Relaxed surfaces of Sc3AsS3 (I4132)

Miller indices refer to the conventional cell with roughly a = 10.4 Å. A slab's termination, or an adsorbate's site, needn't be the most stable one. Unless it was free, the lattice is the bulk crystal's, which may come from another functional.

A (100) slab (8 As, 24 S and 24 Sc atoms), relaxed in r2SCAN+rVV10:
56
Lattice="10.5708 0 0 0 10.5708 0 0 0 22.9674" pbc="T T F"
S 1.319 6.759 7.274
S 9.252 9.097 7.274
As 6.596 6.623 7.377
As 3.975 9.233 7.377
S 1.407 1.174 7.535
S 6.51 1.327 7.528
S 4.061 3.958 7.528
S 9.164 4.112 7.535
Sc 3.901 1.319 7.617
Sc 6.67 3.966 7.617
Sc 3.83 6.586 7.621
Sc 6.741 9.27 7.621
Sc 9.368 6.633 7.702
Sc 1.203 9.224 7.702
Sc 1.232 1.312 10.012
Sc 9.339 3.973 10.012
Sc 6.686 1.266 10.148
Sc 3.884 4.02 10.148
S 4.01 6.606 10.1
S 6.561 9.25 10.1
As 3.968 1.314 10.206
S 9.239 1.386 10.242
S 1.332 3.899 10.242
As 6.603 3.972 10.206
S 9.194 6.564 10.209
Sc 6.613 6.672 10.181
Sc 3.958 9.184 10.181
S 1.377 9.292 10.209
S 6.618 1.386 12.725
S 3.953 3.899 12.725
As 1.318 1.314 12.762
Sc 9.17 1.266 12.819
Sc 1.401 4.02 12.819
As 9.253 3.972 12.762
S 6.662 6.564 12.758
Sc 9.244 6.672 12.787
Sc 1.327 9.184 12.787
S 3.909 9.292 12.758
S 1.276 6.606 12.868
S 9.295 9.25 12.868
Sc 4.053 1.312 12.955
Sc 6.517 3.973 12.955
Sc 1.456 6.586 15.346
Sc 6.488 6.633 15.265
Sc 4.083 9.224 15.265
Sc 9.115 9.27 15.346
S 3.879 1.174 15.433
Sc 1.384 1.319 15.351
S 9.346 1.327 15.44
S 1.225 3.958 15.44
Sc 9.187 3.966 15.351
S 6.692 4.112 15.433
As 9.26 6.623 15.59
As 1.311 9.233 15.59
S 3.967 6.759 15.693
S 6.604 9.097 15.693

A (310) slab (16 As, 48 S and 48 Sc atoms), relaxed in r2SCAN+rVV10:
112
Lattice="10.5708 0 0 -5.2854 16.714 0 0 0 28.4473" pbc="T T F"
S 1.48 15.206 7.548
S -4.123 15.207 7.55
Sc 3.963 15.336 7.696
S 3.711 9.429 7.986
S 3.955 1.09 8.195
As 9.262 1.038 8.321
S -1.091 9.224 8.385
Sc 6.457 0.807 8.497
Sc 1.463 0.835 8.572
Sc 1.416 9.265 8.635
S 1.337 3.309 8.944
As 6.625 3.404 9.089
As 1.329 11.76 9.147
Sc 4.014 11.43 9.249
S 6.621 11.704 9.236
Sc -1.342 11.573 9.259
Sc 3.853 3.302 9.369
Sc 9.406 3.4 9.39
Sc -3.9 14.223 9.865
Sc 1.243 14.279 9.924
S 4.02 5.734 10.041
S -1.327 14.069 10.005
As 3.959 14.173 10.011
S -1.424 5.837 10.072
Sc 6.505 5.831 10.117
Sc -1.323 8.296 10.729
S 6.659 0.033 10.859
S 6.664 8.321 10.913
S -4.016 16.643 10.896
Sc 9.255 0.06 10.971
S 1.293 8.424 10.952
Sc 6.605 2.44 11.728
S 9.207 2.529 11.708
Sc 6.549 10.789 11.683
As -1.318 10.855 11.742
S 3.967 10.918 11.705
S 4.017 2.546 11.751
Sc 1.389 10.889 11.814
Sc 3.866 5.053 12.443
S 1.325 13.371 12.418
As -3.967 13.369 12.515
Sc -1.248 13.469 12.538
Sc -1.251 4.993 12.558
As 6.602 5.01 12.573
S 1.301 5.059 12.645
Sc 3.894 13.357 12.609
Sc 1.381 7.554 13.334
S 3.958 7.443 13.438
As -1.327 7.537 13.383
Sc 6.533 7.604 13.402
S 4.022 15.812 13.357
Sc -3.958 15.939 13.366
S -1.382 15.848 13.471
Sc 3.962 1.63 14.124
S 6.667 10.058 14.146
S 6.538 1.725 14.224
S 1.252 9.975 14.224
S 1.381 1.642 14.301
Sc -1.324 10.069 14.323
Sc 1.248 4.095 15.046
S -1.327 4.257 15.01
S -1.382 12.566 14.976
Sc 6.667 4.146 15.113
As 3.958 4.162 15.064
Sc 6.613 12.475 15.081
S 4.022 12.602 15.09
S 6.587 6.641 15.802
Sc 3.894 15.057 15.838
As 1.316 6.69 15.874
Sc 4.034 6.707 15.889
Sc -1.248 14.944 15.91
As -3.967 15.044 15.932
Sc -1.419 6.647 16.005
S 1.325 15.043 16.03
Sc 6.674 0.811 16.634
As 3.968 0.845 16.706
S 9.253 0.782 16.742
S -1.268 9.153 16.696
S 3.922 9.171 16.74
Sc 1.319 9.26 16.72
Sc 1.263 0.911 16.764
S 6.578 3.276 17.496
S 1.378 3.379 17.534
Sc 3.97 11.64 17.476
S 1.374 11.667 17.589
S 6.555 11.771 17.551
Sc 3.962 3.404 17.718
Sc 1.22 5.869 18.331
S 3.862 5.863 18.375
S -1.266 5.966 18.406
As 3.959 14.241 18.436
S -1.327 14.345 18.442
Sc 1.243 14.135 18.523
Sc -3.9 14.191 18.582
Sc 4.12 8.3 19.058
Sc -1.432 8.398 19.078
Sc 3.944 0.127 19.188
Sc 9.3 0.269 19.198
S -3.95 16.709 19.211
As 1.329 16.654 19.301
As 1.34 8.296 19.358
S 6.622 8.391 19.504
Sc 6.702 2.435 19.812
Sc 6.749 10.865 19.875
Sc 1.171 10.893 19.951
S 4.194 2.476 20.063
As 3.977 10.662 20.127
S -1.331 10.61 20.252
S 8.997 2.271 20.462
Sc 3.963 13.078 20.751
S -4.123 13.207 20.897
S 1.48 13.208 20.899

A (110) slab (8 As, 24 S and 24 Sc atoms), relaxed in r2SCAN+rVV10:
56
Lattice="9.1546 0 0 -3.0515 8.6311 0 0 0 29.9389" pbc="T T F"
S 4.883 1.04 7.26
S -0.662 5.546 7.559
Sc 0.824 7.568 7.771
Sc 4.091 2.02 9.29
As 2.232 0.039 9.358
Sc 0.594 4.348 9.372
S 5.363 4.314 9.411
Sc -2.217 6.39 9.371
S 2.242 6.401 9.421
S -0.717 2.237 9.454
As 2.32 3.22 11.138
Sc 0.658 1.078 11.215
Sc 6.903 3.124 11.194
Sc 3.848 5.435 11.163
S 5.436 7.473 11.175
S 5.323 1.085 11.265
As -0.767 5.411 11.304
Sc 0.842 7.592 11.332
S 2.283 0.022 13.01
S 2.304 6.38 13.044
Sc 3.808 2.087 13.132
S -0.746 2.235 13.087
As 5.355 4.321 13.106
Sc 0.805 4.286 13.205
Sc -2.324 6.604 13.169
S 2.376 3.257 14.918
S -0.816 5.38 14.905
S 5.33 1.168 15.021
Sc 6.956 3.194 14.968
Sc 3.744 5.465 14.971
S 5.344 7.497 15.034
Sc 6.825 0.03 16.734
Sc 3.75 2.128 16.807
As 5.34 4.331 16.833
Sc -2.154 6.483 16.77
S 2.311 0.002 16.929
S 8.299 2.141 16.895
S 2.355 6.515 16.852
Sc 0.774 1.166 18.607
As 5.357 7.554 18.635
S 2.3 3.223 18.674
Sc 3.696 5.391 18.745
Sc 0.797 7.453 18.724
As 5.314 1.103 18.801
Sc 6.893 3.282 18.776
S -0.869 5.459 18.764
S 8.339 2.09 20.518
S 5.331 4.336 20.527
S 2.348 6.543 20.485
Sc 3.592 2.373 20.649
Sc 6.764 6.513 20.568
Sc 3.901 8.482 20.567
As -0.708 8.591 20.581
Sc 0.758 1.141 22.168
S 5.449 7.697 22.38
S 2.405 2.792 22.679

A (100) slab (12 As, 36 S and 36 Sc atoms), relaxed in r2SCAN+rVV10 with the first 28 atoms held:
84
Lattice="10.5708 0 0 0 10.5708 0 0 0 28.2528" pbc="T T F"
S 6.607 1.385 12.742
S 3.964 3.901 12.742
Sc 9.249 6.676 12.735
Sc 1.321 9.18 12.735
As 1.321 1.321 12.805
Sc 9.18 1.252 12.805
Sc 1.391 4.034 12.805
As 9.249 3.964 12.805
S 6.67 6.543 12.805
S 3.901 9.313 12.805
Sc 4.034 1.321 12.875
Sc 6.537 3.964 12.875
S 1.258 6.607 12.868
S 9.313 9.249 12.868
S 3.901 1.258 15.448
S 9.313 1.321 15.384
S 1.258 3.964 15.384
S 6.67 4.027 15.448
Sc 1.391 6.537 15.448
Sc 6.537 6.607 15.378
As 9.249 6.607 15.448
As 1.321 9.249 15.448
Sc 4.034 9.249 15.378
Sc 9.18 9.319 15.448
Sc 1.321 1.391 15.517
Sc 9.249 3.894 15.517
S 3.964 6.67 15.511
S 6.607 9.186 15.511
S 1.322 6.764 7.259
S 9.249 9.093 7.259
As 6.593 6.621 7.395
As 3.978 9.235 7.395
S 1.408 1.18 7.549
S 6.51 1.325 7.538
S 4.061 3.96 7.538
S 9.163 4.105 7.549
Sc 3.897 1.32 7.61
Sc 6.674 3.965 7.61
Sc 3.826 6.589 7.634
Sc 6.744 9.267 7.634
Sc 9.367 6.625 7.686
Sc 1.204 9.231 7.686
Sc 1.229 1.313 10.04
Sc 9.341 3.972 10.04
S 4.009 6.608 10.119
S 6.562 9.248 10.119
As 3.973 1.315 10.194
Sc 6.695 1.259 10.156
S 9.238 1.383 10.222
S 1.333 3.903 10.222
Sc 3.876 4.026 10.156
As 6.598 3.97 10.194
S 9.188 6.569 10.183
Sc 6.611 6.675 10.209
Sc 3.96 9.181 10.209
S 1.383 9.288 10.183
Sc 3.96 1.39 18.044
Sc 6.611 3.896 18.044
S 1.333 6.668 18.031
S 9.238 9.188 18.031
S 1.383 1.283 18.07
S 6.562 1.323 18.134
S 4.009 3.963 18.134
S 9.188 4.002 18.07
Sc 3.876 6.545 18.097
As 6.598 6.601 18.059
As 3.973 9.256 18.059
Sc 6.695 9.311 18.097
Sc 9.341 6.599 18.212
Sc 1.229 9.258 18.212
Sc 1.204 1.34 20.567
Sc 6.744 1.304 20.618
Sc 9.367 3.945 20.567
Sc 3.826 3.982 20.618
Sc 6.674 6.606 20.643
Sc 3.897 9.251 20.643
S 9.163 6.466 20.704
S 4.061 6.611 20.715
S 6.51 9.246 20.715
S 1.408 9.391 20.704
As 3.978 1.335 20.858
As 6.593 3.95 20.858
S 9.249 1.478 20.994
S 1.322 3.807 20.994
